Relaxed point defects in LaAlCu2S4 (P3121)

Each is one defect in a periodic cell, named by the atoms that it adds and removes. Nearby atoms may have rearranged, and its site needn't be the most stable one. Unless it was free, the lattice is the bulk crystal's, which may come from another functional.

One interstitial Al atom (Al10Cu18La9S36, charge +3), loosely relaxed in r2SCAN+rVV10:
73
Lattice="9.0889 5.2475 0 0 10.4949 0 0 0 14.9771" pbc="T T T"
S 1.306 5.769 0.01
S 4.356 11.003 0.011
Al 8.219 14.132 0.02
Al 2.136 3.676 0.053
S 4.446 3.963 0.109
S 7.424 5.779 0.086
S 1.312 9.245 0.054
S 7.429 9.243 0.07
Cu 2.361 10.817 1.214
Al 5.569 5.547 1.298
Cu 8.382 10.83 1.304
S 4.593 7.576 1.686
S 7.573 12.885 1.737
S 1.697 2.404 1.8
La 1.579 7.626 2.616
La 7.998 7.715 2.637
La 4.702 12.558 2.681
S 0.2 5.092 3.324
S 6.287 5.142 3.343
S 3.126 10.211 3.285
Cu 7.607 13.844 3.799
Cu 1.63 3.42 3.867
Cu 4.576 8.604 3.852
S 6.505 8.679 4.944
S 3.516 3.419 5.007
S 3.416 6.967 4.995
S 0.374 8.717 5.035
Al 7.855 10.454 5.047
S 6.485 12.213 5.026
S 0.472 1.756 5.06
Al 4.787 5.228 5.056
Al 1.781 10.445 5.07
Cu 1.544 7.054 6.206
Cu 7.641 7.065 6.212
Cu 4.61 12.258 6.239
S 6.238 5.362 6.712
S 3.215 10.576 6.75
S 0.168 5.349 6.751
La 1.723 2.862 7.548
La 4.711 8.079 7.526
La 7.759 13.314 7.532
S 4.637 2.77 8.285
S 1.601 8.038 8.264
S 7.629 8.051 8.278
Cu 5.394 4.85 8.763
Cu 2.371 10.105 8.818
Cu 8.406 10.109 8.803
S 7.431 4.677 9.906
S 1.351 1.207 9.999
S 1.319 4.676 10.002
S 4.372 6.412 9.978
Al 2.166 6.741 9.969
Al 8.235 6.765 9.973
S 4.351 9.908 10.049
S 7.388 11.673 10.013
Al 5.181 11.981 10.013
Cu 8.249 13.52 11.14
Cu 2.188 3.023 11.201
Cu 5.249 8.206 11.163
S 4.358 2.668 11.724
S 1.327 7.933 11.651
S 7.4 7.829 11.75
La 5.882 5.17 12.278
La 2.732 10.505 12.438
La 8.801 10.471 12.39
S 7.406 13.092 13.224
S 1.364 2.56 13.292
S 4.38 7.714 13.282
Cu 2.07 7.544 13.693
Cu 5.27 12.574 13.707
Cu 8.287 7.489 13.832
Cu 3.596 6.144 14.889
Al 5.235 8.958 14.939

One interstitial Al atom (Al10Cu18La9S36, charge +2, atomic moments summing to 0.4 μB), loosely relaxed in r2SCAN+rVV10:
73
Lattice="9.0889 5.2475 0 0 10.4949 0 0 0 14.9771" pbc="T T T"
S 1.292 5.771 0.005
S 1.317 9.245 0.047
S 7.456 9.252 0.045
S 4.345 11.013 0.006
Al 8.222 14.145 0.021
Al 2.146 3.685 0.053
S 4.459 3.958 0.097
S 7.401 5.778 0.077
Cu 2.349 10.821 1.222
Al 5.542 5.567 1.305
Cu 8.366 10.83 1.324
S 4.617 7.616 1.696
S 7.563 12.888 1.728
S 1.676 2.408 1.788
La 1.593 7.628 2.592
La 7.945 7.728 2.605
La 4.695 12.578 2.665
S 0.194 5.096 3.33
S 6.273 5.132 3.338
S 3.131 10.222 3.282
Cu 1.626 3.421 3.843
Cu 4.597 8.621 3.84
Cu 7.613 13.845 3.782
S 3.5 3.412 5.013
Al 4.774 5.222 5.048
S 3.432 6.984 5.011
S 0.372 8.697 5.033
S 6.503 8.674 4.981
Al 7.842 10.458 5.044
S 6.48 12.223 5.032
S 0.468 1.758 5.058
Al 1.765 10.438 5.051
Cu 1.551 7.043 6.213
Cu 7.648 7.045 6.227
Cu 4.607 12.254 6.251
S 0.165 5.343 6.743
S 6.23 5.35 6.705
S 3.199 10.574 6.737
La 4.719 8.076 7.53
La 7.754 13.305 7.534
La 1.711 2.847 7.553
S 4.626 2.766 8.294
S 1.596 8.031 8.269
S 7.632 8.038 8.288
Cu 5.387 4.848 8.761
Cu 2.364 10.104 8.805
Cu 8.402 10.106 8.792
S 7.422 4.669 9.911
S 1.355 1.205 10.001
S 1.319 4.672 9.994
S 4.383 6.422 9.98
Al 2.175 6.733 9.972
Al 8.237 6.751 9.986
S 4.345 9.902 10.044
S 7.394 11.673 10.011
Al 5.185 11.972 10.017
Cu 2.195 3.028 11.207
Cu 5.248 8.214 11.187
Cu 8.254 13.52 11.151
S 4.368 2.67 11.723
S 1.336 7.933 11.65
S 7.406 7.834 11.752
La 5.895 5.177 12.305
La 2.753 10.506 12.444
La 8.828 10.472 12.399
S 7.42 13.082 13.231
S 1.376 2.557 13.294
S 4.388 7.725 13.306
Cu 2.078 7.541 13.69
Cu 5.283 12.565 13.696
Cu 8.3 7.471 13.822
Cu 3.581 6.119 14.885
Al 5.261 8.986 14.946

S in place of one La atom (Al9Cu18La8S37, charge -1), loosely relaxed in r2SCAN+rVV10:
72
Lattice="9.0889 5.2475 0 0 10.4949 0 0 0 14.9771" pbc="T T T"
S 4.363 4.06 0.007
S 7.415 5.786 0.037
S 1.337 5.979 0.002
S 7.361 9.254 0.005
S 4.441 11.089 0.134
Al 8.219 14.196 0.076
S 1.308 9.254 0.437
Cu 5.376 5.626 1.22
Cu 8.41 10.866 1.155
Cu 2.414 11.003 1.169
S 1.554 2.533 1.669
S 4.608 7.695 1.737
S 7.537 12.89 1.739
La 7.725 7.615 2.46
La 4.703 12.874 2.462
La 1.699 7.534 2.629
S 0.106 5.104 3.255
S 6.222 5.139 3.284
S 3.188 10.407 3.306
Cu 1.562 3.446 3.771
Cu 4.569 8.688 3.79
Cu 7.607 13.905 3.779
S 0.397 1.779 4.946
S 3.436 3.501 4.986
Al 4.824 5.247 5.006
S 0.387 8.743 5.004
S 6.473 8.726 4.965
Al 1.76 10.506 4.995
Al 7.805 10.512 4.985
S 6.432 12.263 5.008
S 3.458 7.025 5.051
Cu 1.542 7.097 6.207
Cu 7.621 7.069 6.175
Cu 4.545 12.301 6.21
S 0.117 5.404 6.706
S 6.248 5.357 6.703
S 3.109 10.644 6.751
La 1.655 2.871 7.477
La 4.771 8.19 7.504
La 7.659 13.318 7.523
S 7.631 8.049 8.246
S 4.597 2.814 8.267
S 1.49 8.091 8.286
Cu 5.416 4.864 8.771
Cu 8.378 10.121 8.771
Cu 2.383 10.055 8.934
S 1.384 1.332 9.838
Al 2.222 6.659 9.797
S 4.472 9.894 9.833
S 1.292 4.667 9.944
S 7.443 4.676 9.941
S 4.403 6.48 9.906
Al 8.28 6.758 9.951
S 7.321 11.651 9.995
Al 5.087 12.009 10.026
Cu 8.163 13.432 11.132
Cu 2.241 2.994 11.193
Cu 5.14 8.294 11.242
S 1.211 7.559 11.622
S 4.414 2.792 11.699
S 7.359 7.817 11.688
S 1.748 9.416 12.216
La 5.863 5.216 12.489
La 8.688 10.361 12.521
S 1.26 2.838 13.214
S 4.412 7.651 13.309
S 7.422 13.091 13.282
Cu 8.253 7.432 13.775
Cu 5.198 12.705 13.764
Cu 2.215 7.876 13.871
Al 2.142 3.871 14.94
Al 5.117 8.987 14.953

S in place of one La atom (Al9Cu18La8S37, charge -3), loosely relaxed in r2SCAN+rVV10:
72
Lattice="9.0889 5.2475 0 0 10.4949 0 0 0 14.9771" pbc="T T T"
S 7.385 5.823 0.071
S 7.422 9.233 0.111
S 1.332 9.263 0.091
Al 8.234 14.252 0.054
S 1.37 5.886 0.164
S 4.409 11.133 0.39
Cu 5.264 5.696 1.13
Cu 2.276 10.914 1.232
Cu 8.399 10.922 1.196
S 4.613 7.818 1.61
S 1.489 2.49 1.685
S 7.529 12.947 1.718
La 1.69 7.668 2.445
La 7.634 7.647 2.454
La 4.64 12.916 2.548
S 6.076 5.13 3.248
S 0.081 5.149 3.297
S 3.095 10.386 3.306
Cu 4.547 8.678 3.706
Cu 1.477 3.43 3.773
Cu 7.529 13.95 3.778
S 0.307 1.767 4.965
S 3.343 3.501 5.024
Al 4.714 5.258 4.993
S 3.356 7.023 4.955
S 0.321 8.729 4.991
S 6.388 8.743 4.977
Al 1.667 10.497 4.988
Al 7.755 10.507 4.987
S 6.385 12.271 4.997
Cu 1.485 7.07 6.199
Cu 7.524 7.062 6.188
Cu 4.509 12.316 6.215
S 0.048 5.384 6.71
S 6.102 5.373 6.717
S 3.08 10.617 6.683
La 4.63 8.087 7.444
La 1.629 2.823 7.514
La 7.65 13.308 7.528
S 4.592 2.747 8.295
S 1.49 8.013 8.288
S 7.538 8.046 8.259
Cu 5.313 4.844 8.829
Cu 2.291 10.065 8.772
Cu 8.375 10.085 8.811
S 4.405 9.871 9.664
S 1.366 4.607 9.799
S 1.332 1.231 9.872
S 7.413 4.654 9.89
Al 8.236 6.731 9.921
S 7.364 11.725 9.93
S 4.348 6.524 9.976
Al 2.11 6.688 9.988
Al 5.126 11.936 10.105
Cu 2.203 2.96 11.148
Cu 8.223 13.522 11.194
Cu 5.035 8.473 11.33
S 4.384 2.909 11.625
S 7.34 7.748 11.678
S 1.21 7.575 11.774
La 5.915 5.221 12.463
La 8.586 10.472 12.503
S 5.488 10.409 12.593
S 1.219 2.902 13.172
S 4.388 7.48 13.339
S 7.338 13.216 13.279
Cu 5.029 12.455 13.663
Cu 8.236 7.445 13.768
Cu 2.214 7.538 13.794
Al 5.194 9.144 14.663
Al 2.116 3.8 14.955
S 4.357 3.96 14.963

S in place of one La atom (Al9Cu18La8S37, charge -5), relaxed in r2SCAN+rVV10:
72
Lattice="9.0889 5.2475 0 0 10.4949 0 0 0 14.9771" pbc="T T T"
Al 2.064 3.834 0.02
Al 8.212 14.319 0.048
S 4.269 4.134 0.131
S 1.264 5.913 0.103
S 7.338 5.866 0.129
S 1.314 9.292 0.086
S 7.393 9.258 0.09
S 4.323 11.213 0.225
Cu 5.228 5.796 1.25
Cu 2.275 10.94 1.213
Cu 8.332 10.936 1.213
S 4.592 7.921 1.576
S 1.431 2.491 1.7
S 7.517 12.982 1.701
La 1.747 7.681 2.402
La 4.63 12.896 2.446
La 7.592 7.687 2.464
S 0.08 5.167 3.289
S 6.121 5.172 3.284
S 3.082 10.409 3.299
Cu 4.548 8.704 3.704
Cu 1.476 3.439 3.781
Cu 7.511 13.938 3.778
S 0.333 8.708 4.945
S 0.321 1.78 5.009
S 3.376 3.466 4.996
Al 4.714 5.244 4.985
S 3.368 7.018 4.958
S 6.377 8.742 5.002
Al 1.656 10.496 4.98
Al 7.761 10.492 4.987
S 6.371 12.242 4.973
Cu 7.511 7.039 6.196
Cu 1.474 7.05 6.184
Cu 4.541 12.286 6.276
S 0.07 5.335 6.693
S 6.107 5.327 6.701
S 3.075 10.583 6.663
La 4.631 8.05 7.516
La 7.591 13.275 7.513
La 1.74 2.794 7.567
S 1.454 7.99 8.269
S 7.546 7.992 8.278
S 4.6 13.079 8.402
Cu 5.195 4.724 8.729
Cu 2.295 10.036 8.75
Cu 8.356 10.039 8.779
S 4.361 9.78 9.694
S 7.353 4.603 9.823
S 1.336 1.179 9.883
S 1.294 4.583 9.869
S 4.308 6.399 9.88
Al 8.237 6.635 9.914
S 7.398 11.718 9.882
Al 2.098 6.661 9.96
Al 5.207 11.701 10.477
Cu 2.185 2.916 11.152
Cu 8.225 13.533 11.161
Cu 5.231 8.418 11.331
S 4.361 2.917 11.672
S 1.235 7.638 11.725
S 7.406 7.6 11.706
La 5.839 5.255 12.449
S 5.893 10.471 12.456
La 8.683 10.481 12.461
S 1.254 2.855 13.216
S 4.359 7.56 13.3
S 7.351 13.318 13.263
Cu 8.263 7.444 13.823
Cu 2.177 7.563 13.78
Cu 5.096 12.86 13.809
Al 5.205 9.296 14.464

S in place of one La atom (Al9Cu18La8S37, charge -2, atomic moments summing to 0.8 μB), loosely relaxed in r2SCAN+rVV10:
72
Lattice="9.0889 5.2475 0 0 10.4949 0 0 0 14.9771" pbc="T T T"
Al 8.238 14.25 0.045
S 7.385 5.823 0.056
S 7.441 9.235 0.101
S 1.344 9.264 0.078
S 1.386 5.888 0.17
S 4.421 11.127 0.397
Cu 5.269 5.689 1.113
Cu 2.286 10.913 1.223
Cu 8.412 10.923 1.19
S 4.621 7.81 1.611
S 1.506 2.488 1.687
S 7.544 12.948 1.716
La 7.637 7.65 2.468
La 1.67 7.667 2.46
La 4.641 12.927 2.568
S 6.069 5.123 3.239
S 0.078 5.143 3.296
S 3.096 10.385 3.306
Cu 4.541 8.678 3.707
Cu 1.477 3.428 3.775
Cu 7.528 13.947 3.777
S 3.353 7.023 4.948
S 0.303 1.767 4.961
S 3.337 3.502 5.028
Al 4.712 5.257 4.99
S 0.314 8.733 4.998
S 6.385 8.744 4.978
Al 1.663 10.498 4.991
Al 7.752 10.508 4.987
S 6.381 12.274 4.998
Cu 1.485 7.072 6.196
Cu 7.522 7.068 6.188
Cu 4.502 12.318 6.214
S 0.044 5.392 6.713
S 6.094 5.385 6.719
S 3.079 10.623 6.689
La 4.633 8.082 7.434
La 1.613 2.836 7.503
La 7.65 13.315 7.517
S 4.591 2.762 8.291
S 1.503 8.009 8.288
S 7.538 8.052 8.262
Cu 5.313 4.856 8.836
Cu 2.29 10.064 8.781
Cu 8.38 10.087 8.816
S 4.407 9.876 9.663
S 1.37 4.602 9.803
S 1.329 1.231 9.872
S 7.402 4.653 9.906
Al 8.226 6.733 9.922
S 7.369 11.726 9.935
S 4.351 6.534 9.998
Al 2.11 6.683 9.989
Al 5.13 11.945 10.079
Cu 2.203 2.95 11.149
Cu 8.237 13.517 11.194
Cu 5.007 8.493 11.347
S 4.375 2.888 11.625
S 7.325 7.752 11.693
S 1.21 7.578 11.777
La 5.901 5.205 12.46
La 8.588 10.476 12.493
S 5.499 10.402 12.605
S 1.22 2.898 13.166
S 4.385 7.489 13.339
S 7.326 13.203 13.274
Cu 5.004 12.435 13.648
Cu 2.215 7.526 13.786
Cu 8.256 7.452 13.772
Al 5.204 9.133 14.685
S 4.36 3.949 14.944
Al 2.119 3.799 14.957

S in place of one La atom (Al9Cu18La8S37, charge -4, atomic moments summing to 0.8 μB), loosely relaxed in r2SCAN+rVV10:
72
Lattice="9.0889 5.2475 0 0 10.4949 0 0 0 14.9771" pbc="T T T"
S 4.332 4.028 0.054
S 1.321 5.894 0.149
S 7.369 5.851 0.103
S 1.33 9.28 0.088
S 7.39 9.259 0.08
Al 8.232 14.293 0.057
S 4.362 11.155 0.311
Cu 5.253 5.717 1.204
Cu 2.264 10.933 1.229
Cu 8.357 10.925 1.204
S 4.599 7.849 1.598
S 1.465 2.499 1.691
S 7.527 12.968 1.71
La 1.698 7.679 2.42
La 7.623 7.678 2.445
La 4.632 12.905 2.501
S 0.071 5.15 3.291
S 6.109 5.156 3.275
S 3.084 10.394 3.307
Cu 4.54 8.686 3.705
Cu 1.481 3.435 3.781
Cu 7.52 13.941 3.782
S 3.356 7.011 4.947
S 0.313 1.773 4.988
S 3.361 3.479 5.022
Al 4.714 5.247 4.989
S 0.323 8.718 4.978
S 6.382 8.736 4.983
Al 1.66 10.495 4.988
Al 7.753 10.497 4.989
S 6.374 12.254 4.988
Cu 7.516 7.045 6.192
Cu 1.479 7.057 6.193
Cu 4.533 12.302 6.27
S 6.098 5.346 6.713
S 0.06 5.354 6.696
S 3.075 10.602 6.677
La 4.621 8.063 7.477
La 7.615 13.291 7.531
La 1.689 2.799 7.558
S 1.472 7.999 8.28
S 7.531 8.024 8.263
S 4.604 13.144 8.377
Cu 5.259 4.777 8.788
Cu 2.28 10.053 8.763
Cu 8.359 10.065 8.785
S 4.387 9.832 9.653
S 1.327 4.598 9.818
S 1.334 1.21 9.888
S 7.384 4.643 9.863
S 4.33 6.461 9.93
Al 8.237 6.699 9.914
S 7.393 11.731 9.904
Al 2.105 6.674 9.977
Al 5.17 11.814 10.331
Cu 2.184 2.958 11.153
Cu 8.236 13.54 11.17
Cu 5.127 8.457 11.296
S 4.363 2.958 11.646
S 7.367 7.702 11.684
S 1.229 7.608 11.752
La 5.871 5.244 12.467
S 5.686 10.495 12.478
La 8.651 10.489 12.472
S 1.23 2.884 13.195
S 4.366 7.537 13.304
S 7.365 13.282 13.267
Cu 5.129 12.543 13.666
Cu 2.188 7.538 13.794
Cu 8.242 7.453 13.787
Al 5.169 9.18 14.618
Al 2.106 3.819 14.97

S in place of one Cu atom (Al9Cu17La9S37, charge +1), loosely relaxed in r2SCAN+rVV10:
72
Lattice="9.0889 5.2475 0 0 10.4949 0 0 0 14.9771" pbc="T T T"
S 1.3 5.801 0.008
S 7.375 5.823 0.015
S 1.334 9.283 0.041
Cu 5.354 5.648 1.19
Cu 2.346 10.888 1.236
Cu 8.376 10.892 1.182
S 1.531 2.458 1.706
S 4.593 7.73 1.708
S 7.61 12.962 1.7
La 1.697 7.592 2.477
La 7.697 7.671 2.466
La 4.712 12.953 2.511
S 0.12 5.168 3.249
S 6.188 5.148 3.257
S 3.247 10.463 3.305
Cu 1.562 3.519 3.734
Cu 7.747 14.038 3.697
Cu 4.573 8.702 3.779
S 0.34 1.852 4.949
Al 1.742 10.63 4.891
S 3.405 3.477 4.96
Al 4.759 5.227 4.976
S 3.455 7.044 4.981
S 0.474 8.81 4.997
S 6.439 8.841 4.997
Al 7.814 10.61 4.964
S 6.631 12.488 5.024
Cu 1.567 7.071 6.141
Cu 7.539 7.117 6.152
S 0.123 5.425 6.705
S 6.197 5.365 6.682
S 4.727 11.595 6.687
S 2.883 10.506 6.862
La 1.499 2.945 7.444
La 4.705 8.1 7.503
La 7.905 13.414 7.495
S 4.511 2.631 8.225
S 7.612 8.057 8.247
S 1.613 7.941 8.281
Cu 5.37 4.809 8.697
Cu 8.385 10.126 8.769
Cu 2.25 9.972 8.989
S 7.353 4.662 9.943
S 1.29 1.221 9.953
S 1.288 4.658 9.981
S 4.373 6.365 9.977
Al 2.172 6.694 10.029
Al 8.174 6.748 9.972
S 4.305 9.89 10.026
S 7.388 11.714 9.954
Al 5.191 11.929 10.04
Cu 2.191 2.984 11.151
Cu 5.209 8.211 11.173
Cu 8.264 13.519 11.163
S 4.368 2.69 11.662
S 1.333 7.873 11.718
S 7.379 7.889 11.7
La 5.823 5.246 12.508
La 2.736 10.48 12.521
La 8.824 10.487 12.495
S 1.33 2.597 13.234
S 7.393 13.118 13.233
S 4.347 7.823 13.252
Cu 2.187 7.47 13.812
Cu 8.258 7.466 13.775
Cu 5.226 12.728 13.761
Al 2.139 3.729 14.97
S 4.348 4.048 14.967
Al 5.167 9.003 14.953
S 7.378 9.299 14.954
S 4.324 11.072 14.954
Al 8.211 14.247 14.973

S in place of one Al atom (Al8Cu18La9S37, charge +3), relaxed in r2SCAN+rVV10:
72
Lattice="9.0889 5.2475 0 0 10.4949 0 0 0 14.9771" pbc="T T T"
S 7.37 5.82 0.017
S 1.349 9.281 0.028
S 4.337 11.073 0.101
Cu 5.36 5.635 1.186
Cu 8.365 10.879 1.204
Cu 2.348 10.848 1.294
S 1.57 2.42 1.748
S 4.592 7.706 1.696
S 7.661 12.965 1.735
La 1.668 7.504 2.394
La 7.758 7.622 2.433
La 4.761 12.968 2.439
S 0.108 5.093 3.253
S 6.177 5.128 3.262
S 3.237 10.281 3.338
Cu 1.463 3.391 3.82
Cu 4.611 8.574 3.772
Cu 7.588 13.979 3.83
S 0.407 8.595 4.833
S 3.424 3.467 4.939
Al 4.759 5.244 4.985
S 3.412 7.014 5.01
S 6.459 8.722 4.999
S 1.969 10.496 4.969
Al 7.826 10.501 4.997
S 6.484 12.297 5.007
S 0.357 1.928 5.147
Cu 7.555 7.025 6.165
Cu 1.462 7.098 6.154
Cu 4.587 12.405 6.188
S 3.2 10.716 6.631
S 0.108 5.408 6.743
S 6.146 5.383 6.734
La 4.726 8.007 7.543
La 1.66 2.982 7.583
La 7.744 13.34 7.567
S 1.583 8.065 8.231
S 4.591 2.776 8.27
S 7.638 8.033 8.257
Cu 2.341 10.145 8.687
Cu 5.341 4.847 8.804
Cu 8.366 10.108 8.787
S 4.327 9.917 9.878
S 1.339 1.209 9.954
S 1.292 4.71 10.001
S 7.36 4.676 9.962
S 4.331 6.432 9.995
Al 8.214 6.743 9.987
Al 2.124 6.791 10.001
S 7.378 11.696 9.995
Al 5.171 11.98 9.998
Cu 5.216 8.275 11.121
Cu 2.196 3.031 11.17
Cu 8.229 13.525 11.186
S 4.351 2.6 11.734
S 1.312 7.944 11.716
S 7.373 7.879 11.702
La 5.795 5.244 12.476
La 2.771 10.492 12.474
La 8.797 10.488 12.466
S 1.323 2.563 13.24
S 4.352 7.899 13.219
S 7.377 13.108 13.263
Cu 2.2 7.46 13.779
Cu 8.25 7.462 13.774
Cu 5.224 12.715 13.832
S 1.291 5.779 14.949
Al 2.133 3.699 14.968
S 4.34 4.054 14.974
Al 5.178 9.009 14.955
S 7.387 9.284 14.974
Al 8.224 14.249 14.973

S in place of one Al atom (Al8Cu18La9S37, charge +1), loosely relaxed in r2SCAN+rVV10:
72
Lattice="9.0889 5.2475 0 0 10.4949 0 0 0 14.9771" pbc="T T T"
S 7.351 5.777 0.002
Al 5.14 8.964 0.016
S 7.353 9.217 0.012
S 1.333 9.237 0.104
S 4.32 11.046 0.075
Cu 5.34 5.628 1.21
Cu 8.371 10.819 1.165
Cu 2.345 10.85 1.304
S 1.572 2.423 1.735
S 4.492 7.671 1.705
S 7.552 12.865 1.654
La 4.714 12.978 2.449
La 7.774 7.561 2.459
La 1.52 7.532 2.553
S 0.07 5.038 3.248
S 6.185 5.107 3.264
S 3.334 10.397 3.373
Cu 7.474 13.787 3.716
Cu 1.459 3.348 3.847
Cu 4.608 8.6 3.753
S 0.228 8.592 4.872
S 3.409 3.513 4.957
Al 4.769 5.27 4.974
S 3.405 7.032 5.004
S 6.486 8.636 4.972
Al 7.788 10.458 4.994
S 6.374 12.183 4.959
S 0.44 1.773 5.125
S 2.214 10.413 5.134
Cu 1.459 7.072 6.093
Cu 7.624 7.013 6.182
Cu 4.667 12.588 6.289
S 0.086 5.396 6.725
S 6.153 5.387 6.723
S 3.497 10.75 6.72
La 7.787 13.385 7.378
La 1.634 2.997 7.528
La 4.739 8.011 7.536
S 1.625 8.099 8.179
S 7.639 8.049 8.263
S 4.508 2.91 8.352
Cu 2.401 10.184 8.645
Cu 5.385 4.924 8.823
Cu 8.385 10.118 8.814
S 1.359 1.235 9.919
S 4.352 9.97 9.932
S 7.383 11.758 9.935
S 7.388 4.705 9.959
S 1.302 4.757 10.012
S 4.339 6.485 10.012
Al 2.129 6.845 9.969
Al 8.233 6.763 9.983
Al 5.18 12.049 9.987
Cu 2.177 3.051 11.173
Cu 5.224 8.312 11.158
Cu 8.236 13.538 11.178
S 4.345 2.64 11.743
S 7.389 7.908 11.697
S 1.319 7.984 11.698
La 5.797 5.244 12.458
La 2.788 10.498 12.474
La 8.781 10.498 12.468
S 1.317 2.542 13.239
S 4.341 7.871 13.23
S 7.376 13.085 13.241
Cu 8.24 7.436 13.769
Cu 2.171 7.468 13.77
Cu 5.214 12.706 13.83
S 1.275 5.773 14.94
Al 2.122 3.703 14.954
S 4.328 4.058 14.954
Al 8.212 14.207 14.975

S in place of one Al atom (Al8Cu18La9S37, charge +2, atomic moments summing to 0.8 μB), relaxed in r2SCAN+rVV10:
72
Lattice="9.0889 5.2475 0 0 10.4949 0 0 0 14.9771" pbc="T T T"
S 7.362 5.803 0.01
S 7.367 9.254 0.002
S 1.344 9.258 0.069
S 4.329 11.058 0.084
Cu 5.35 5.638 1.187
Cu 8.36 10.858 1.177
Cu 2.35 10.844 1.306
S 1.578 2.423 1.744
S 4.534 7.69 1.701
S 7.605 12.925 1.695
La 7.772 7.605 2.434
La 4.726 12.98 2.427
La 1.604 7.497 2.455
S 0.085 5.068 3.244
S 6.165 5.126 3.257
S 3.305 10.354 3.356
Cu 1.461 3.381 3.834
Cu 4.619 8.585 3.761
Cu 7.517 13.91 3.781
S 3.413 3.492 4.949
S 0.289 8.516 4.86
Al 4.758 5.259 4.985
S 3.409 7.029 5.01
S 6.479 8.681 4.989
S 2.097 10.475 5.036
Al 7.813 10.484 4.995
S 6.43 12.245 4.981
S 0.407 1.846 5.132
Cu 1.466 7.053 6.138
Cu 7.589 7.012 6.158
Cu 4.623 12.494 6.233
S 0.091 5.385 6.746
S 6.153 5.38 6.726
S 3.328 10.74 6.67
La 4.733 8.004 7.548
La 7.76 13.358 7.496
La 1.655 2.992 7.57
S 1.6 8.08 8.204
S 4.557 2.846 8.307
S 7.642 8.033 8.254
Cu 2.364 10.164 8.667
Cu 5.372 4.887 8.817
Cu 8.376 10.101 8.822
S 1.352 1.224 9.941
S 4.342 9.948 9.895
S 1.301 4.736 10.016
S 7.383 4.691 9.96
S 4.336 6.455 10.005
Al 2.129 6.82 9.986
Al 8.227 6.754 9.985
S 7.385 11.724 9.974
Al 5.179 12.017 9.988
Cu 5.215 8.295 11.134
Cu 2.185 3.043 11.182
Cu 8.236 13.533 11.186
S 4.35 2.618 11.735
S 7.379 7.898 11.694
S 1.32 7.967 11.706
La 5.796 5.244 12.464
La 2.778 10.494 12.476
La 8.79 10.494 12.472
S 1.319 2.547 13.245
S 4.348 7.885 13.224
S 7.378 13.097 13.254
Cu 2.185 7.462 13.775
Cu 8.241 7.454 13.768
Cu 5.217 12.711 13.83
S 1.281 5.775 14.946
Al 2.125 3.702 14.96
S 4.331 4.061 14.955
Al 5.158 8.984 14.974
Al 8.221 14.233 14.972

La in place of one S atom (Al9Cu18La10S35, charge +1), loosely relaxed in r2SCAN+rVV10:
72
Lattice="9.0889 5.2475 0 0 10.4949 0 0 0 14.9771" pbc="T T T"
Al 2.139 3.734 0.049
S 1.322 5.817 0.023
S 4.359 4.026 0.051
Cu 2.345 10.872 1.141
Cu 5.386 5.631 1.211
Cu 8.396 10.862 1.228
S 4.599 7.712 1.641
S 1.501 2.382 1.712
S 7.674 12.966 1.725
La 7.662 7.78 2.169
La 1.636 7.692 2.446
La 4.73 12.789 2.425
S 3.266 10.384 3.178
S 0.148 4.88 3.253
S 6.171 5.237 3.371
Cu 4.622 8.676 3.706
Cu 7.571 13.999 3.779
Cu 1.188 2.7 4.079
S 3.288 3.408 4.845
Al 1.857 10.928 4.829
Al 4.488 5.28 4.895
S 3.266 7.132 4.851
S 6.478 8.676 4.925
S 0.395 9.097 4.89
Al 7.832 10.473 4.94
S 6.492 12.28 4.909
La 7.907 6.273 5.639
Cu 1.398 7.314 6.082
Cu 4.607 12.414 6.101
S 3.233 10.682 6.616
S 0.14 5.494 6.66
S 5.606 5.434 6.802
La 4.623 8.174 7.432
La 1.794 2.86 7.544
La 7.677 13.311 7.503
Cu 0.228 10.478 8.004
S 7.625 8.072 8.052
S 1.566 8.166 8.218
S 4.629 2.727 8.254
Cu 8.379 10.131 8.695
Cu 2.518 10.219 8.764
Cu 5.293 4.75 8.975
Al 8.192 6.82 9.823
S 1.312 4.721 9.897
Al 2.127 6.814 9.92
S 1.344 1.248 9.992
S 7.368 4.724 9.956
S 4.325 6.495 9.97
S 4.391 9.944 10.001
S 7.424 11.695 9.99
Al 5.222 12.002 10.008
Cu 5.256 8.25 11.148
Cu 2.191 3.115 11.182
Cu 8.245 13.562 11.158
S 7.431 7.931 11.611
S 4.356 2.69 11.677
S 1.322 7.921 11.673
La 5.793 5.265 12.432
La 8.879 10.524 12.43
La 2.753 10.507 12.452
S 1.335 2.647 13.247
S 4.354 7.835 13.205
S 7.387 13.098 13.229
Cu 8.239 7.495 13.717
Cu 2.19 7.454 13.753
Cu 5.22 12.765 13.756
S 7.365 9.394 14.832
S 7.363 5.81 14.92
Al 5.156 9.004 14.897
S 1.334 9.289 14.928
S 4.33 11.072 14.905
Al 8.217 14.232 14.94
